Relaxed crystal structures

Sr3Ru2O9 (P-1), relaxed in r2SCAN:
{"group": "P-1", "cell": {"a": 6.874, "b": 7.068, "c": 8.584, "alpha": 78.26, "beta": 80.36, "gamma": 83.67}, "sites": [["Sr", "2i", 0.1137, 0.3994, 0.2578], ["Sr", "2i", 0.2652, 0.8678, 0.992], ["Sr", "2i", 0.3755, 0.7625, 0.487], ["Ru", "2i", 0.1561, 0.1533, 0.6456], ["Ru", "2i", 0.3233, 0.3496, 0.8529], ["O", "2i", 0.0418, 0.6944, 0.4359], ["O", "2i", 0.0574, 0.2322, 0.8626], ["O", "2i", 0.0923, 0.9081, 0.7041], ["O", "2i", 0.206, 0.5664, 0.9098], ["O", "2i", 0.2839, 0.4227, 0.6281], ["O", "2i", 0.3037, 0.1301, 0.4446], ["O", "2i", 0.3589, 0.1885, 0.0406], ["O", "2i", 0.3944, 0.1006, 0.7494], ["O", "2i", 0.4122, 0.5911, 0.202]]}

Ba3Ru2O9 (C2/c), relaxed in r2SCAN+U:
{"group": "C2/c", "cell": {"a": 10.922, "b": 10.067, "c": 7.421, "beta": 96.91}, "sites": [["Ba", "4e", 0, 0.0814, 0.25], ["Ba", "8f", 0.1664, 0.4208, 0.0777], ["Ru", "8f", 0.106, 0.2491, 0.6542], ["O", "4e", 0, 0.5995, 0.25], ["O", "8f", 0.0729, 0.1734, 0.8921], ["O", "8f", 0.0737, 0.3236, 0.434], ["O", "8f", 0.1706, 0.0871, 0.5933], ["O", "8f", 0.2489, 0.3214, 0.7553]]}

Ra3Ru2O9 (R-3c), relaxed in r2SCAN:
{"group": "R-3c", "cell": {"a": 10.238, "c": 14.154}, "sites": [["Ra", "18e", 0.3337, 0, 0.25], ["Ru", "12c", 0, 0, 0.149], ["O", "18e", 0.8565, 0, 0.25], ["O", "36f", 0.0002, 0.1578, 0.4105]]}

Ca3Ru2O9 (P-1), relaxed in r2SCAN:
{"group": "P-1", "cell": {"a": 6.453, "b": 6.66, "c": 9.043, "alpha": 76.49, "beta": 78.95, "gamma": 83.99}, "sites": [["Ca", "2i", 0.1074, 0.4078, 0.2892], ["Ca", "2i", 0.2836, 0.8463, 0.984], ["Ca", "2i", 0.3757, 0.7737, 0.4778], ["Ru", "2i", 0.1532, 0.1482, 0.6472], ["Ru", "2i", 0.3116, 0.3504, 0.8541], ["O", "2i", 0.0566, 0.687, 0.4309], ["O", "2i", 0.0335, 0.2231, 0.8519], ["O", "2i", 0.0843, 0.8901, 0.6795], ["O", "2i", 0.1781, 0.5772, 0.8998], ["O", "2i", 0.2914, 0.4379, 0.6336], ["O", "2i", 0.3167, 0.1445, 0.4498], ["O", "2i", 0.3406, 0.1678, 0.032], ["O", "2i", 0.3976, 0.0893, 0.75], ["O", "2i", 0.4095, 0.5773, 0.1783]]}

Mg3Ru2O9 (P-1), relaxed in r2SCAN:
{"group": "P-1", "cell": {"a": 6.176, "b": 5.967, "c": 9.378, "alpha": 72.88, "beta": 75.05, "gamma": 88.19}, "sites": [["Mg", "2i", 0.1371, 0.4062, 0.3605], ["Mg", "2i", 0.3248, 0.8164, 0.9937], ["Mg", "2i", 0.4036, 0.7916, 0.4503], ["Ru", "2i", 0.1142, 0.1092, 0.679], ["Ru", "2i", 0.3163, 0.3626, 0.8471], ["O", "2i", 0.1029, 0.7142, 0.4271], ["O", "2i", 0.0106, 0.2291, 0.8445], ["O", "2i", -0.0112, 0.8364, 0.7187], ["O", "2i", 0.1987, 0.5912, 0.9123], ["O", "2i", 0.333, 0.4587, 0.6332], ["O", "2i", 0.3122, 0.1431, 0.4843], ["O", "2i", 0.3296, 0.1381, 0.0221], ["O", "2i", 0.3763, 0.0374, 0.7653], ["O", "2i", 0.3837, 0.5584, 0.179]]}

Cd3Ru2O9 (P-1), relaxed in r2SCAN:
{"group": "P-1", "cell": {"a": 6.314, "b": 6.421, "c": 9.844, "alpha": 73.42, "beta": 78.5, "gamma": 88.3}, "sites": [["Cd", "2i", 0.1323, 0.3965, 0.3419], ["Cd", "2i", 0.2981, 0.8185, 0.9935], ["Cd", "2i", 0.3906, 0.7822, 0.4688], ["Ru", "2i", 0.1188, 0.1243, 0.6774], ["Ru", "2i", 0.3045, 0.3665, 0.8424], ["O", "2i", 0.0735, 0.7009, 0.4227], ["O", "2i", 0.0155, 0.2289, 0.8461], ["O", "2i", -0.0111, 0.8729, 0.7296], ["O", "2i", 0.1839, 0.5824, 0.8977], ["O", "2i", 0.3031, 0.4539, 0.6379], ["O", "2i", 0.2896, 0.1115, 0.4921], ["O", "2i", 0.3338, 0.16, 0.0051], ["O", "2i", 0.3714, 0.0744, 0.7556], ["O", "2i", 0.4061, 0.5511, 0.1807]]}
